Relaxed point defects in In2TeS4 (I4/m)

Each is one defect in a periodic cell, named by the atoms that it adds and removes. Nearby atoms may have rearranged, and its site needn't be the most stable one. Unless it was free, the lattice is the bulk crystal's, which may come from another functional.

Sn in place of one In atom (In15S32SnTe8, atomic moments summing to 0.7 μB), relaxed in HSE06:
56
Lattice="7.2761 -7.2761 6.7571 7.2761 7.2761 6.7571 -7.2761 -7.2761 6.7571" pbc="T T T"
Te 3.644 -3.644 3.384
S 1.303 -2.368 3.368
S 2.351 1.286 3.352
In 0.001 -3.612 5.074
In 3.631 0 5.06
S 2.341 -1.279 6.747
S 4.959 1.241 6.745
Te 0 -7.243 6.777
S -2.334 -5.995 6.765
S 4.977 -5.998 6.763
S 1.271 -4.907 6.772
S 6.089 -2.411 6.808
S -1.284 -2.319 6.758
S 6.023 4.923 6.781
In -3.631 -7.299 8.437
In 3.666 -0.031 8.435
In 3.667 -7.251 8.465
Sn 7.356 -3.924 8.462
In -0.019 -3.614 8.454
In 7.296 3.597 8.451
S 1.309 -9.622 10.131
S -2.36 -8.577 10.139
S -1.316 -4.913 10.135
Te 10.913 -3.637 10.145
S 8.544 -2.372 10.126
S 1.256 -2.339 10.148
S 2.378 1.296 10.084
S 4.921 -8.569 10.158
S 2.356 -5.981 10.154
Te 3.616 -3.626 10.193
S 4.914 -1.304 10.164
S 9.644 1.291 10.15
S 5.985 2.363 10.155
S 5.864 -4.96 10.343
In 0.034 -10.931 11.809
In 3.656 -7.254 11.843
In -0.003 -3.658 11.832
In 3.625 0.043 11.814
In 7.259 -3.585 11.859
In 10.915 0.009 11.854
S 1.454 -12.314 13.29
S 2.372 -8.569 13.528
Te 0.035 -7.332 13.527
Te 7.276 -7.253 13.522
S 1.284 -4.968 13.506
S 8.552 -4.913 13.516
S 2.368 -1.309 13.489
S 9.63 -1.256 13.548
Te 0.061 -0.04 13.463
S 4.938 -5.995 13.554
S 5.992 -2.306 13.553
In 3.65 -7.291 15.229
In 7.283 -3.625 15.212
S 4.909 -8.586 16.93
S 5.984 -4.914 16.89
Te 10.922 -3.627 16.88

Sn in place of one In atom (In15S32SnTe8, charge -1), relaxed in HSE06:
56
Lattice="7.2761 -7.2761 6.7571 7.2761 7.2761 6.7571 -7.2761 -7.2761 6.7571" pbc="T T T"
S 2.32 1.256 3.348
S 1.311 -2.378 3.367
In 3.646 -0.021 5.023
In -0.014 -3.61 5.069
S -2.335 -5.992 6.749
S 2.362 -1.309 6.704
S 5.017 1.185 6.684
Te -0.038 -7.242 6.802
S 4.963 -5.953 6.757
S 1.243 -4.905 6.776
S 6.196 -2.445 6.812
S -1.288 -2.312 6.755
Te 0.025 0.025 6.779
S 6.016 4.903 6.821
In -3.659 -7.29 8.401
In 3.761 -0.108 8.374
In 7.33 3.572 8.436
In 3.698 -7.194 8.498
Sn 7.467 -4.152 8.535
In -0.053 -3.624 8.468
S 2.398 1.35 9.825
S 1.326 -9.621 10.116
S -2.366 -8.582 10.084
S -1.341 -4.915 10.144
S 1.162 -2.281 10.142
S 5.995 2.357 10.139
S 4.948 -8.533 10.183
S 2.353 -5.962 10.19
Te 10.824 -3.607 10.2
S 8.523 -2.337 10.215
S 9.637 1.29 10.168
Te 3.573 -3.559 10.259
S 4.842 -1.249 10.266
S 5.742 -4.928 10.474
In 0.108 -10.974 11.821
In -0.034 -3.647 11.837
In 3.426 0.25 11.779
In 3.709 -7.188 11.865
In 7.191 -3.548 11.89
In 10.874 0.018 11.904
S 1.641 -12.491 13.018
S 2.349 -1.308 13.446
Te 0.105 -0.014 13.416
S 2.436 -8.59 13.516
Te 0.085 -7.415 13.486
S 1.315 -4.946 13.475
S 8.536 -4.902 13.498
S 4.968 -6.003 13.64
S 5.957 -2.293 13.622
S 9.635 -1.235 13.625
In 7.29 -3.646 15.226
In 3.639 -7.316 15.265
Te 10.933 -3.602 16.802
S 5.99 -4.919 16.904
Te 3.655 -3.648 16.896
S 4.862 -8.607 16.992
